Relaxed structures from a DFT study of these cases:
- a Si dangling bond (backed by two O and one Si) with added F near the interface of SiO2 on Si(110)
- a Si dangling bond (backed by two O and one Si) near the interface of SiO2 on Si(110)

They can include metastable forms and reference structures, such as a clean host or a free molecule. Learned potentials proposed many of the starting structures, and made any amorphous part.

A periodic cell (FH6O73Si152, charge -1), relaxed in r2SCAN:
232
Lattice="10.8886 0 0 0 11.5491 0 -0.1241 0.8352 31.0585" pbc="T T T"
Si 1.548 4.101 0.523
Si 1.528 0.316 0.596
Si 7.958 2.158 0.588
Si 7.986 6.074 0.632
Si 2.889 6.051 0.671
Si 1.458 7.9 0.667
Si 2.75 9.867 0.686
Si 6.653 0.212 0.821
Si 2.93 2.202 0.754
Si 6.697 4.128 0.84
Si 8.097 9.927 0.805
Si 6.72 8.033 0.851
Si 9.54 2.198 2.359
Si 0.064 4.112 2.416
Si 9.554 6.033 2.432
Si 0.049 0.299 2.472
Si 0.023 7.956 2.546
Si 9.579 9.913 2.608
Si 5.367 0.243 2.749
Si 4.095 6.043 2.684
Si 4.02 9.877 2.672
Si 4.074 2.204 2.778
Si 5.419 4.119 2.771
Si 5.415 7.99 2.763
Si 8.216 2.189 4.348
Si 8.224 6.031 4.437
Si 1.322 0.274 4.493
Si 1.316 4.132 4.464
Si 2.688 6.044 4.547
Si 1.328 7.96 4.526
Si 8.22 9.905 4.541
Si 6.847 0.272 4.554
Si 2.663 2.204 4.614
Si 6.869 4.111 4.574
Si 6.885 7.968 4.569
Si 2.669 9.891 4.562
Si 9.522 2.193 6.312
Si -0.004 0.28 6.44
Si -0.009 4.113 6.415
Si 9.531 6.042 6.411
Si 4.121 6.063 6.431
Si 4.119 9.879 6.429
Si 5.459 0.273 6.468
Si 4.097 2.205 6.489
Si 5.472 4.124 6.48
Si -0.006 7.965 6.467
Si 5.492 7.97 6.454
Si 9.543 9.9 6.476
Si 8.156 2.192 8.213
Si 1.41 0.241 8.338
Si 1.393 4.143 8.323
Si 8.155 6.045 8.344
Si 2.769 6.061 8.344
Si 6.803 0.28 8.402
Si 2.72 2.198 8.392
Si 6.811 4.109 8.407
Si 1.38 7.966 8.38
Si 6.799 7.974 8.412
Si 2.771 9.867 8.352
Si 8.159 9.899 8.392
Si 10.246 2.204 9.246
Si 0.046 4.187 10.239
Si 0.057 11.773 10.247
Si 5.426 0.277 10.33
Si 4.065 2.198 10.32
Si 5.431 4.115 10.332
Si 9.509 6.048 10.273
Si 4.078 6.051 10.302
Si -0.022 7.976 10.303
Si 5.435 7.974 10.345
Si 4.074 9.893 10.325
Si 9.524 9.914 10.313
F 8.632 2.155 11.081
Si 2.672 2.195 12.227
Si 1.323 4.133 12.205
Si 2.696 6.047 12.224
Si 8.138 6.044 12.21
Si 1.327 7.968 12.245
Si 8.155 9.902 12.242
Si 1.318 11.813 12.226
Si 6.686 4.183 12.325
Si 6.788 7.982 12.276
Si 2.689 9.896 12.258
Si 6.677 11.741 12.328
Si 7.877 2.185 12.514
Si 4.024 2.18 14.148
Si -0.046 4.123 14.127
Si 9.484 6.058 14.129
Si 9.504 2.188 14.181
Si 5.325 4.14 14.222
Si 4.033 6.098 14.165
Si -0.031 7.971 14.191
Si 5.406 7.994 14.217
Si 3.977 9.869 14.246
Si 9.486 9.886 14.178
Si -0.04 11.809 14.164
Si 5.327 11.785 14.223
Si 1.421 4.109 15.973
Si 8.057 6.049 15.999
Si 2.726 2.164 16.087
Si 8.172 2.194 16.094
Si 6.753 4.099 16.088
Si 2.671 6.077 16.059
Si 8.065 9.903 16.063
Si 1.29 11.842 16.12
Si 6.751 11.841 16.093
Si 1.25 7.963 16.187
Si 6.692 7.986 16.199
Si 2.625 9.881 16.2
Si 9.466 5.934 17.833
Si 0.143 4.192 17.881
Si 4.084 2.178 18.025
Si 9.604 2.325 17.98
Si 5.421 4.107 18.036
Si 4.002 5.989 17.986
Si 10.639 7.958 18.037
Si 9.387 9.961 17.975
Si 5.423 11.792 18.029
Si 10.814 11.815 18.062
Si 5.272 7.935 18.162
Si 3.966 9.962 18.171
O 8.542 5.512 19.146
H 3.188 2.185 19.221
O 8.577 2.757 19.205
O 0.983 4.34 19.315
O 3.071 5.965 19.347
O 6.331 4.114 19.425
O 8.486 10.09 19.36
O 0.845 11.599 19.417
O 6.377 11.715 19.376
O 6.085 7.67 19.597
O 3.109 10.257 19.567
Si 7.916 4.139 19.74
Si 1.882 5.335 20.23
Si 0.253 7.92 20.318
Si 7.398 10.849 20.273
Si 1.75 10.65 20.37
O 1.005 6.56 20.82
O 1.03 9.266 20.79
H 9.818 7.944 20.972
Si 6.096 8.178 21.124
O 6.639 9.703 21.13
O 8.236 4.153 21.299
O 8.079 11.884 21.313
O 2.494 4.512 21.47
O 1.961 11.463 21.742
O 4.613 8.206 21.791
O 6.974 7.199 22.096
O 3.115 2.102 22.383
O 4.958 3.994 22.376
Si 3.362 3.695 22.531
Si 8.724 4.609 22.745
Si 7.703 0.839 22.802
O 6.617 2.026 22.8
O 9.19 6.168 22.816
Si 2.095 0.98 22.944
O 9.973 3.72 23.225
Si 8.098 7.279 23.278
O 0.72 1.697 23.415
Si 6.09 3.425 23.402
Si 4.439 8.333 23.397
O 8.411 8.874 23.436
O 9.043 1.276 23.565
O 7.379 4.38 23.643
O 7.014 11.177 23.589
O 3.193 9.271 23.77
Si 10.223 2.296 23.958
O 4.13 6.856 24.007
O 5.813 8.932 24.03
O 2.937 4.059 24.062
Si 7.224 9.716 24.196
O 2.686 11.773 24.253
O 0.778 10.077 24.616
H 0.352 9.219 24.671
O 5.343 3.273 24.841
O 7.827 6.864 24.842
Si 2.377 10.262 24.76
Si 3.894 3.798 25.354
Si 3.616 6.697 25.54
O 10.148 2.548 25.563
O 2.012 6.963 25.623
O 7.601 9.912 25.755
O 10.301 7.179 25.899
O 9.102 4.898 26.109
O 4.001 5.232 26.11
Si 8.824 6.491 26.07
H 6.722 0.71 26.286
O 3.259 2.673 26.302
O 2.856 10.017 26.293
O 4.375 7.85 26.367
Si 9.474 3.448 26.729
Si 0.816 7.028 26.707
Si 6.785 10.885 26.782
O 5.305 10.296 26.935
Si 4.077 9.284 27.063
O 8.124 2.808 27.362
O 8.156 7.048 27.425
O 1.369 1.291 27.558
O 0.883 5.728 27.633
Si 2.647 2.259 27.728
O 1.033 8.281 27.687
O 10.472 3.578 28
O 7.484 10.842 28.237
O 9.867 12.01 28.332
O 2.177 3.61 28.493
O 9.699 9.408 28.485
O 3.734 1.458 28.621
Si 0.8 4.452 28.601
O 3.874 8.912 28.624
Si 7.433 3.353 28.728
O 7.356 4.952 28.658
Si 0.544 12.109 28.739
O 5.913 2.827 28.797
Si 7.42 6.548 28.77
O 5.918 7.154 28.838
Si 0.371 9.165 28.852
O 1.122 10.601 28.902
Si 8.943 10.786 28.882
Si 4.778 8.002 29.626
Si 4.814 2.043 29.677
O 8.288 2.907 30.037
O 0.575 4.88 30.141
O 8.307 6.959 30.072
O 0.685 1.323 30.159
O 0.486 8.499 30.313
O 3.78 7 30.414
O 5.558 0.888 30.525
O 8.878 10.871 30.485
O 5.546 8.999 30.633
H 3.559 10.696 30.595
O 4.027 3.032 30.684
H 5.622 5.033 30.759

A periodic cell (FH6O73Si152, charge -1), relaxed in r2SCAN:
232
Lattice="10.8886 0 0 0 11.5491 0 -0.1241 0.8352 31.0585" pbc="T T T"
Si 1.541 4.103 0.509
Si 1.523 0.317 0.589
Si 7.951 2.158 0.584
Si 7.981 6.079 0.628
Si 2.927 2.204 0.741
Si 2.886 6.05 0.664
Si 1.455 7.901 0.66
Si 2.747 9.869 0.681
Si 6.65 0.21 0.809
Si 6.694 4.13 0.83
Si 6.713 8.036 0.846
Si 8.093 9.926 0.794
Si 9.533 2.198 2.373
Si 0.057 4.116 2.406
Si 9.547 6.038 2.429
Si 0.042 0.296 2.466
Si 0.021 7.957 2.539
Si 9.57 9.909 2.602
Si 5.367 0.248 2.738
Si 4.094 6.043 2.677
Si 4.017 9.88 2.668
Si 4.07 2.205 2.764
Si 5.419 4.118 2.762
Si 5.41 7.993 2.759
Si 8.207 2.191 4.37
Si 1.321 4.129 4.442
Si 8.215 6.035 4.433
Si 1.325 0.275 4.478
Si 6.841 0.267 4.55
Si 2.686 6.045 4.54
Si 1.323 7.962 4.519
Si 8.21 9.9 4.535
Si 2.663 2.202 4.599
Si 6.861 4.117 4.572
Si 6.864 7.968 4.576
Si 2.667 9.891 4.559
Si 9.543 2.194 6.305
Si -0.003 0.264 6.419
Si -0.005 4.131 6.387
Si 4.102 6.048 6.436
Si 9.514 6.046 6.408
Si 4.092 9.886 6.445
Si 5.457 0.271 6.464
Si 4.091 2.198 6.471
Si 5.466 4.116 6.475
Si -0.016 7.963 6.455
Si 5.469 7.967 6.468
Si 9.525 9.893 6.473
Si 8.172 2.193 8.202
Si 1.409 0.251 8.32
Si 1.415 4.146 8.286
Si 8.147 6.046 8.342
Si 6.806 0.274 8.391
Si 2.74 2.196 8.386
Si 6.808 4.112 8.401
Si 2.756 6.067 8.362
Si 1.354 7.963 8.374
Si 6.784 7.97 8.419
Si 2.739 9.866 8.374
Si 8.151 9.891 8.386
Si 9.74 2.199 9.938
Si 0.07 4.175 10.2
Si 0.059 11.769 10.241
Si 4.071 2.191 10.326
Si 5.442 4.114 10.33
Si 4.075 6.038 10.316
Si 9.505 6.039 10.265
Si -0.018 7.963 10.311
Si 4.058 9.894 10.333
Si 9.515 9.895 10.3
Si 5.429 11.809 10.314
Si 5.427 7.973 10.354
F 8.728 2.265 11.203
Si 2.683 2.187 12.234
Si 1.333 4.117 12.198
Si 2.693 6.045 12.236
Si 8.132 6.028 12.195
Si 8.149 9.887 12.232
Si 1.328 11.814 12.234
Si 6.703 4.174 12.293
Si 1.329 7.965 12.255
Si 6.792 7.969 12.281
Si 2.688 9.887 12.277
Si 6.707 11.726 12.263
Si 7.405 2.166 13.226
Si 4.068 2.175 14.133
Si -0.045 4.11 14.119
Si 9.483 6.048 14.121
Si 9.507 2.188 14.226
Si 5.346 4.145 14.189
Si 4.025 6.097 14.185
Si -0.038 7.965 14.196
Si 5.394 7.991 14.214
Si 9.487 9.886 14.17
Si -0.043 11.814 14.166
Si 5.368 11.784 14.178
Si 3.978 9.873 14.262
Si 1.432 4.105 15.96
Si 8.058 6.04 15.998
Si 2.734 2.153 16.056
Si 6.771 4.084 16.059
Si 2.663 6.079 16.072
Si 8.068 9.909 16.058
Si 1.299 11.829 16.113
Si 6.772 11.859 16.064
Si 8.213 2.196 16.158
Si 1.242 7.956 16.197
Si 6.704 7.986 16.186
Si 2.623 9.863 16.204
Si 9.476 5.923 17.83
Si 0.161 4.182 17.878
Si 4.093 2.17 17.991
Si 9.627 2.321 18.047
Si 5.436 4.097 17.998
Si 4.022 5.985 17.98
Si 10.633 7.955 18.043
Si 9.396 9.965 17.971
Si 5.436 11.784 17.997
Si 5.291 7.932 18.149
Si -0.053 11.814 18.067
Si 3.983 9.954 18.163
O 8.557 5.502 19.147
H 3.198 2.181 19.19
O 8.668 2.76 19.329
O 1.024 4.353 19.296
O 6.359 4.067 19.378
O 3.115 5.976 19.36
O 8.487 10.097 19.353
O 0.882 11.579 19.409
O 6.378 11.726 19.359
O 6.1 7.666 19.592
O 3.148 10.244 19.577
Si 7.927 4.138 19.754
Si 1.913 5.342 20.221
Si 0.273 7.918 20.318
Si 7.395 10.857 20.258
Si 1.784 10.639 20.368
O 1.029 6.559 20.818
O 1.061 9.258 20.796
H 9.847 7.945 20.991
Si 6.106 8.184 21.113
O 6.637 9.712 21.122
O 8.143 4.227 21.33
O 8.072 11.887 21.308
O 2.513 4.51 21.465
O 1.984 11.461 21.741
O 4.624 8.204 21.787
O 6.986 7.215 22.097
O 3.136 2.105 22.39
O 4.976 4.005 22.391
Si 3.378 3.699 22.528
Si 7.708 0.84 22.797
O 6.632 2.036 22.812
Si 8.709 4.621 22.761
Si 2.109 0.983 22.937
O 9.196 6.174 22.85
O 9.963 3.71 23.187
Si 8.102 7.294 23.283
O 0.732 1.704 23.404
Si 6.102 3.429 23.42
Si 4.447 8.336 23.389
O 8.418 8.889 23.444
O 9.056 1.261 23.559
O 7.011 11.186 23.593
O 7.391 4.375 23.698
O 3.198 9.271 23.765
Si 10.227 2.296 23.935
O 4.138 6.861 24.006
O 5.815 8.938 24.034
O 2.94 4.068 24.057
Si 7.224 9.725 24.197
O 2.689 11.777 24.256
H 0.371 9.206 24.563
O 0.781 10.071 24.613
Si 2.381 10.264 24.75
O 5.34 3.267 24.852
O 7.818 6.885 24.85
Si 3.892 3.803 25.349
O 10.148 2.564 25.541
Si 3.618 6.701 25.535
O 2.014 6.97 25.616
O 7.596 9.922 25.759
O 10.3 7.188 25.9
O 9.101 4.911 26.11
O 3.999 5.236 26.11
Si 8.821 6.504 26.067
H 6.71 0.718 26.295
O 3.246 2.682 26.298
O 2.855 10.02 26.287
O 4.374 7.85 26.371
Si 9.477 3.456 26.712
Si 0.817 7.036 26.698
Si 6.778 10.891 26.784
O 5.301 10.298 26.948
Si 4.072 9.285 27.059
O 8.131 2.814 27.359
O 8.158 7.054 27.428
O 1.367 1.295 27.56
O 0.888 5.736 27.628
Si 2.643 2.266 27.723
O 1.037 8.284 27.686
O 10.476 3.581 27.985
O 7.479 10.847 28.24
O 9.863 12.012 28.33
O 2.175 3.612 28.5
O 9.699 9.409 28.48
O 3.736 1.466 28.614
Si 0.798 4.457 28.589
O 3.866 8.912 28.623
Si 7.445 3.357 28.726
O 7.363 4.955 28.669
Si 0.539 12.111 28.736
O 5.926 2.828 28.802
Si 7.422 6.553 28.769
O 5.918 7.155 28.843
Si 0.371 9.168 28.846
O 1.119 10.605 28.906
Si 8.941 10.787 28.875
Si 4.772 8.002 29.62
Si 4.816 2.046 29.668
O 8.299 2.911 30.04
O 0.566 4.883 30.132
O 8.307 6.968 30.073
O 0.674 1.325 30.159
O 0.483 8.501 30.309
O 3.776 6.997 30.41
O 5.551 0.886 30.519
O 8.881 10.868 30.481
O 5.533 8.998 30.635
H 3.558 10.701 30.592
O 4.029 3.033 30.68
H 5.615 5.035 30.752

A periodic cell (FH6O73Si152, charge -1), relaxed in r2SCAN:
232
Lattice="10.8886 0 0 0 11.5491 0 -0.1241 0.8352 31.0585" pbc="T T T"
Si 1.528 4.1 0.529
Si 1.505 0.317 0.606
Si 7.935 2.159 0.614
Si 7.968 6.08 0.634
Si 2.873 6.049 0.675
Si 1.441 7.9 0.668
Si 2.731 9.869 0.697
Si 6.634 0.21 0.824
Si 2.91 2.201 0.76
Si 6.677 4.132 0.837
Si 8.078 9.928 0.803
Si 6.697 8.036 0.853
Si 9.51 2.2 2.414
Si 0.038 4.115 2.427
Si 9.526 6.039 2.443
Si 0.022 0.299 2.485
Si -0.001 7.959 2.544
Si 9.549 9.911 2.615
Si 4.077 6.043 2.69
Si 4.001 9.883 2.684
Si 5.351 0.25 2.751
Si 4.054 2.207 2.782
Si 5.404 4.119 2.77
Si 5.391 7.994 2.768
Si 8.192 2.196 4.428
Si 8.191 6.039 4.449
Si 1.304 0.28 4.5
Si 1.297 4.129 4.468
Si 2.661 6.047 4.548
Si 1.302 7.965 4.523
Si 8.184 9.903 4.549
Si 6.82 0.274 4.564
Si 2.646 2.206 4.618
Si 6.837 4.118 4.585
Si 6.837 7.971 4.591
Si 2.644 9.895 4.57
Si 10.858 0.276 6.441
Si 9.501 2.197 6.394
Si 10.852 4.125 6.412
Si 9.498 6.05 6.42
Si 5.432 0.27 6.472
Si 4.067 2.204 6.496
Si 5.441 4.13 6.483
Si 4.064 6.048 6.45
Si 5.436 7.97 6.485
Si 10.85 7.969 6.457
Si 4.062 9.893 6.46
Si 9.507 9.899 6.483
Si 8.163 2.198 8.34
Si 1.348 4.135 8.336
Si 1.356 0.264 8.359
Si 6.776 0.267 8.397
Si 2.699 2.202 8.408
Si 6.779 4.13 8.405
Si 2.702 6.061 8.371
Si 8.13 6.052 8.352
Si 1.33 7.971 8.376
Si 6.772 7.973 8.423
Si 2.704 9.883 8.389
Si 8.129 9.896 8.393
Si 4.044 2.199 10.334
Si 9.588 2.195 10.252
Si 0.005 4.139 10.271
Si 5.406 4.147 10.344
Si 9.498 6.045 10.279
Si 4.042 6.055 10.306
Si -0.029 7.973 10.316
Si 5.403 7.974 10.347
Si 4.04 9.89 10.331
Si 9.504 9.902 10.312
Si 0.012 11.807 10.294
Si 5.405 11.8 10.339
F 6.914 2.2 10.48
Si 8.029 2.193 12.041
Si 2.667 2.197 12.236
Si 1.329 4.139 12.22
Si 2.69 6.061 12.233
Si 8.145 6.072 12.22
Si 6.767 4.184 12.289
Si 1.321 7.976 12.267
Si 6.779 7.982 12.271
Si 2.692 9.89 12.274
Si 8.155 9.877 12.251
Si 1.329 11.807 12.251
Si 6.767 11.752 12.283
Si 9.45 2.189 14.009
Si 4.067 2.181 14.129
Si -0.057 4.096 14.125
Si 4.064 6.076 14.149
Si 9.501 6.057 14.134
Si 5.392 4.129 14.185
Si -0.027 7.973 14.21
Si 5.411 7.992 14.212
Si 4.021 9.892 14.235
Si 9.5 9.89 14.18
Si -0.053 11.838 14.163
Si 5.401 11.803 14.182
Si 8.218 2.199 16.001
Si 1.438 4.103 15.952
Si 8.064 6.047 15.994
Si 2.696 6.063 16.043
Si 2.757 2.163 16.066
Si 6.78 4.087 16.077
Si 8.07 9.906 16.057
Si 1.308 11.845 16.1
Si 6.781 11.86 16.079
Si 1.289 7.964 16.177
Si 6.701 7.986 16.193
Si 2.654 9.893 16.185
Si 9.487 5.933 17.817
Si 9.617 2.325 17.919
Si 0.161 4.187 17.857
Si 4.103 2.18 18.015
Si 5.446 4.105 18.026
Si 4.021 5.981 17.973
Si 10.661 7.959 18.017
Si 9.405 9.962 17.959
Si -0.058 11.82 18.039
Si 5.449 11.8 18.014
Si 5.277 7.937 18.152
Si 3.984 9.973 18.16
O 8.572 2.752 19.135
O 8.575 5.509 19.141
H 3.201 2.186 19.207
O 0.987 4.335 19.3
O 3.087 5.947 19.333
O 6.351 4.127 19.42
O 8.515 10.091 19.353
O 0.848 11.606 19.407
O 6.399 11.711 19.365
O 6.09 7.668 19.589
O 3.123 10.278 19.554
Si 7.941 4.13 19.712
Si 1.889 5.33 20.211
Si 0.269 7.921 20.297
Si 7.419 10.845 20.261
Si 1.757 10.656 20.354
O 1.02 6.56 20.801
O 1.05 9.265 20.771
H 9.837 7.946 20.957
Si 6.103 8.179 21.113
O 6.659 9.698 21.12
O 8.284 4.111 21.271
O 8.091 11.88 21.309
O 2.486 4.507 21.46
O 1.955 11.46 21.738
O 4.619 8.215 21.783
O 6.968 7.195 22.092
O 3.104 2.099 22.38
O 4.95 3.986 22.36
Si 3.354 3.691 22.519
Si 8.732 4.596 22.722
Si 7.701 0.833 22.794
O 6.605 2.012 22.79
O 9.186 6.158 22.796
Si 2.086 0.975 22.94
O 9.976 3.723 23.242
Si 8.096 7.266 23.27
O 0.712 1.687 23.421
Si 6.085 3.417 23.382
Si 4.44 8.334 23.387
O 8.411 8.86 23.438
O 9.03 1.283 23.569
O 7.374 4.373 23.604
O 7.018 11.168 23.583
O 3.193 9.269 23.763
Si 10.217 2.292 23.964
O 4.124 6.858 23.998
O 5.811 8.927 24.031
O 2.934 4.059 24.052
Si 7.225 9.707 24.192
O 2.682 11.771 24.251
H 0.361 9.203 24.605
O 0.776 10.068 24.615
O 5.343 3.275 24.827
O 7.825 6.845 24.834
Si 2.376 10.259 24.752
Si 3.893 3.798 25.341
Si 3.61 6.696 25.53
O 10.139 2.537 25.572
O 2.006 6.96 25.621
O 7.597 9.907 25.754
O 10.291 7.164 25.902
O 9.084 4.886 26.121
O 3.998 5.231 26.1
Si 8.813 6.48 26.069
O 3.257 2.677 26.296
O 2.855 10.015 26.287
H 6.708 12.253 26.277
O 4.37 7.844 26.364
Si 9.468 3.438 26.738
Si 0.809 7.027 26.704
Si 6.779 10.881 26.777
O 5.303 10.286 26.945
Si 4.071 9.277 27.059
O 8.125 2.799 27.39
O 8.14 7.043 27.421
O 1.368 1.296 27.565
O 0.881 5.734 27.642
Si 2.646 2.266 27.723
O 1.023 8.285 27.681
O 10.472 3.576 28.004
O 7.479 10.849 28.233
O 9.863 12.013 28.338
O 2.176 3.615 28.494
O 9.693 9.411 28.488
O 3.737 1.467 28.615
Si 0.797 4.454 28.602
O 3.86 8.903 28.621
O 7.367 4.952 28.683
Si 0.54 12.111 28.742
O 5.918 2.836 28.829
Si 7.441 3.353 28.755
Si 7.414 6.55 28.774
O 5.906 7.145 28.848
Si 0.366 9.167 28.848
O 1.117 10.603 28.905
Si 8.936 10.79 28.881
Si 4.761 7.995 29.626
Si 4.804 2.047 29.684
O 8.294 2.91 30.071
O 0.565 4.876 30.144
O 8.295 6.976 30.077
O 0.673 1.323 30.166
O 0.482 8.498 30.31
O 3.761 6.996 30.417
O 5.538 0.885 30.531
O 8.862 10.873 30.486
O 5.522 8.995 30.637
H 3.54 10.704 30.607
O 4.008 3.027 30.693
H 5.602 5.03 30.757

A periodic cell (FH6O73Si152, net moment 1 μB), relaxed in r2SCAN:
232
Lattice="10.8886 0 0 0 11.5491 0 -0.1241 0.8352 31.0585" pbc="T T T"
Si 1.542 4.096 0.516
Si 1.522 0.31 0.588
Si 7.945 2.151 0.585
Si 7.976 6.07 0.626
Si 2.924 2.196 0.746
Si 2.882 6.044 0.664
Si 1.451 7.894 0.658
Si 2.743 9.86 0.678
Si 6.646 0.202 0.813
Si 6.688 4.123 0.832
Si 6.71 8.028 0.845
Si 8.089 9.92 0.794
Si 9.531 2.191 2.364
Si 0.054 4.108 2.411
Si 9.542 6.029 2.429
Si 0.038 0.289 2.466
Si 0.013 7.949 2.538
Si 9.566 9.903 2.603
Si 5.36 0.237 2.743
Si 4.089 6.036 2.679
Si 4.011 9.871 2.666
Si 4.068 2.197 2.77
Si 5.413 4.111 2.764
Si 5.405 7.984 2.759
Si 8.199 2.183 4.352
Si 8.212 6.028 4.434
Si 1.319 0.269 4.48
Si 1.313 4.123 4.451
Si 2.678 6.039 4.539
Si 1.317 7.953 4.516
Si 8.207 9.894 4.536
Si 6.836 0.26 4.551
Si 2.657 2.197 4.603
Si 6.857 4.109 4.572
Si 6.864 7.961 4.572
Si 2.659 9.883 4.554
Si 9.533 2.187 6.286
Si -0.01 0.262 6.423
Si -0.015 4.119 6.399
Si 4.099 6.049 6.432
Si 9.517 6.041 6.407
Si 4.093 9.878 6.431
Si 5.444 0.265 6.462
Si 4.085 2.197 6.477
Si 5.46 4.117 6.476
Si -0.014 7.958 6.458
Si 5.468 7.963 6.461
Si 9.528 9.888 6.473
Si 8.148 2.186 8.166
Si 1.404 0.246 8.323
Si 1.394 4.144 8.306
Si 8.149 6.045 8.339
Si 6.795 0.27 8.388
Si 2.724 2.198 8.389
Si 6.805 4.112 8.398
Si 2.756 6.063 8.357
Si 1.362 7.965 8.378
Si 6.786 7.968 8.409
Si 2.753 9.869 8.365
Si 8.15 9.891 8.386
Si 9.89 2.196 9.712
Si 0.059 4.191 10.234
Si 5.429 0.28 10.323
Si 4.061 2.197 10.325
Si 5.434 4.111 10.331
Si 4.079 6.047 10.308
Si 9.502 6.049 10.267
Si -0.02 7.97 10.308
Si 5.433 7.974 10.344
Si 4.074 9.897 10.327
Si 9.513 9.902 10.305
Si 0.066 11.757 10.251
F 8.614 2.195 11.06
Si 2.68 2.2 12.234
Si 1.335 4.137 12.209
Si 8.146 6.048 12.212
Si 2.704 6.054 12.231
Si 1.332 7.975 12.25
Si 8.161 9.903 12.245
Si 1.332 11.816 12.233
Si 6.684 4.196 12.325
Si 6.788 7.987 12.275
Si 2.7 9.897 12.263
Si 6.684 11.741 12.315
Si 7.846 2.194 12.598
Si -0.034 4.139 14.129
Si 9.49 6.068 14.132
Si 4.036 2.186 14.152
Si 9.533 2.196 14.187
Si 5.331 4.148 14.229
Si 4.038 6.106 14.172
Si -0.022 7.978 14.197
Si 5.415 8 14.221
Si 9.491 9.889 14.182
Si -0.03 11.807 14.168
Si 5.339 11.793 14.221
Si 3.987 9.875 14.251
Si 1.434 4.117 15.974
Si 8.065 6.057 16.001
Si 2.736 2.169 16.09
Si 8.185 2.203 16.094
Si 6.764 4.106 16.09
Si 2.68 6.086 16.066
Si 8.072 9.91 16.067
Si 1.3 11.847 16.122
Si 6.763 11.851 16.089
Si 1.257 7.971 16.193
Si 6.7 7.994 16.202
Si 2.635 9.886 16.205
Si 9.475 5.941 17.835
Si 0.153 4.199 17.883
Si 4.093 2.184 18.028
Si 9.617 2.332 17.985
Si 5.43 4.113 18.042
Si 4.013 5.996 17.992
Si 10.648 7.964 18.043
Si 9.396 9.965 17.98
Si 5.434 11.8 18.028
Si -0.067 11.819 18.066
Si 5.282 7.941 18.168
Si 3.978 9.969 18.176
O 8.546 5.516 19.139
H 3.192 2.189 19.22
O 8.581 2.763 19.198
O 0.999 4.347 19.308
O 3.08 5.975 19.347
O 6.339 4.119 19.426
O 8.492 10.093 19.358
O 0.861 11.603 19.411
O 6.394 11.723 19.366
O 6.094 7.674 19.598
O 3.123 10.268 19.566
Si 7.925 4.145 19.744
Si 1.894 5.34 20.234
Si 0.263 7.925 20.327
Si 7.406 10.854 20.276
Si 1.763 10.657 20.374
O 1.012 6.562 20.82
O 1.046 9.27 20.785
H 9.827 7.954 20.976
Si 6.101 8.183 21.128
O 6.639 9.71 21.124
O 8.254 4.159 21.298
O 8.087 11.889 21.312
O 2.505 4.513 21.467
O 1.968 11.47 21.742
O 4.616 8.208 21.789
O 6.982 7.205 22.094
O 3.124 2.105 22.381
O 4.966 3.998 22.375
Si 3.371 3.697 22.533
Si 7.711 0.843 22.804
O 6.625 2.03 22.798
Si 8.734 4.613 22.75
O 9.196 6.173 22.818
Si 2.104 0.986 22.948
O 9.982 3.725 23.23
Si 8.102 7.283 23.281
O 0.729 1.703 23.416
Si 6.097 3.427 23.403
Si 4.441 8.336 23.396
O 8.414 8.878 23.441
O 9.052 1.28 23.562
O 7.385 4.383 23.64
O 7.021 11.18 23.588
O 3.193 9.272 23.767
Si 10.231 2.298 23.959
O 4.133 6.858 24.005
O 5.815 8.936 24.027
O 2.942 4.062 24.061
Si 7.225 9.719 24.199
O 2.694 11.775 24.255
O 0.778 10.085 24.61
H 0.349 9.229 24.656
O 5.348 3.274 24.841
O 7.826 6.864 24.843
Si 2.378 10.265 24.757
Si 3.899 3.8 25.353
Si 3.618 6.697 25.538
O 10.152 2.546 25.565
O 2.014 6.96 25.622
O 7.594 9.915 25.76
O 10.3 7.175 25.901
O 9.097 4.895 26.111
O 4.007 5.234 26.11
Si 8.823 6.489 26.069
H 6.712 0.713 26.292
O 3.26 2.676 26.303
O 2.851 10.016 26.292
O 4.376 7.851 26.367
Si 9.474 3.445 26.727
Si 0.817 7.026 26.704
Si 6.776 10.887 26.786
O 5.299 10.297 26.949
Si 4.071 9.282 27.062
O 8.125 2.804 27.365
O 8.154 7.043 27.425
O 1.367 1.29 27.559
O 0.885 5.73 27.638
Si 2.644 2.26 27.724
O 1.032 8.281 27.684
O 10.469 3.576 28.002
O 7.477 10.845 28.242
O 9.862 12.009 28.332
O 2.174 3.606 28.5
O 9.695 9.405 28.483
O 3.73 1.457 28.621
Si 0.797 4.45 28.598
O 3.864 8.904 28.624
Si 7.437 3.349 28.73
O 7.356 4.947 28.674
Si 0.539 12.107 28.735
O 5.919 2.82 28.808
Si 7.419 6.545 28.768
O 5.916 7.149 28.844
Si 0.368 9.163 28.845
O 1.117 10.6 28.908
Si 8.939 10.784 28.876
Si 4.769 7.996 29.62
Si 4.81 2.038 29.674
O 8.292 2.901 30.044
O 0.567 4.875 30.141
O 8.304 6.96 30.074
O 0.675 1.32 30.16
O 0.48 8.493 30.309
O 3.775 6.991 30.414
O 5.544 0.878 30.527
O 8.878 10.865 30.484
O 5.529 8.992 30.638
H 3.557 10.691 30.593
O 4.027 3.025 30.689
H 5.604 5.028 30.76
